Relaxed crystal structures

Rb2Ta3Br9 (C2/m), relaxed in r2SCAN:
{"group": "C2/m", "cell": {"a": 11.167, "b": 17.394, "c": 10.359, "beta": 117.12}, "sites": [["Rb", "8j", 0.1025, 0.1571, 0.3255], ["Ta", "4i", 0.396, 0, 0.1222], ["Ta", "8j", 0.1268, 0.4162, 0.1329], ["Br", "4g", 0, 0.291, 0], ["Br", "4i", 0.1816, 0, 0.669], ["Br", "4i", 0.2537, 0, 0.2862], ["Br", "8j", 0.0294, 0.3959, 0.316], ["Br", "8j", 0.1972, 0.1996, 0.6827], ["Br", "8j", 0.2142, 0.1054, 0.9871]]}

CsTaSBr4 (C2), relaxed in r2SCAN:
{"group": "C2", "cell": {"a": 12.274, "b": 5.651, "c": 7.523, "beta": 111.22}, "sites": [["Cs", "2a", 0, 0, 0], ["Ta", "2b", 0, 0.4112, 0.5], ["S", "2b", 0, 0.0301, 0.5], ["Br", "4c", 0.1455, 0.509, 0.3462], ["Br", "4c", 0.1581, 0.5091, 0.8185]]}

KTaOBr4 (C2), relaxed in r2SCAN:
{"group": "C2", "cell": {"a": 13.793, "b": 3.927, "c": 7.661, "beta": 106.69}, "sites": [["K", "2a", 0, 0, 0], ["Ta", "2b", 0, 0.5408, 0.5], ["O", "2b", 0, 0.0045, 0.5], ["Br", "4c", 0.1352, 0.497, 0.3341], ["Br", "4c", 0.1381, 0.4976, 0.804]]}

PaTaO5 (Pbcm), relaxed in r2SCAN:
{"group": "Pbcm", "cell": {"a": 4.114, "b": 12.918, "c": 7.546}, "sites": [["Pa", "4d", 0.0118, 0.9759, 0.25], ["Ta", "4c", 0.0885, 0.25, 0], ["O", "4d", 1.0198, 0.2921, 0.25], ["O", "8e", 1.0185, 0.4012, 0.9581], ["O", "4d", 0.5114, 0.9751, 0.25], ["O", "4c", 0.525, 0.25, 0]]}
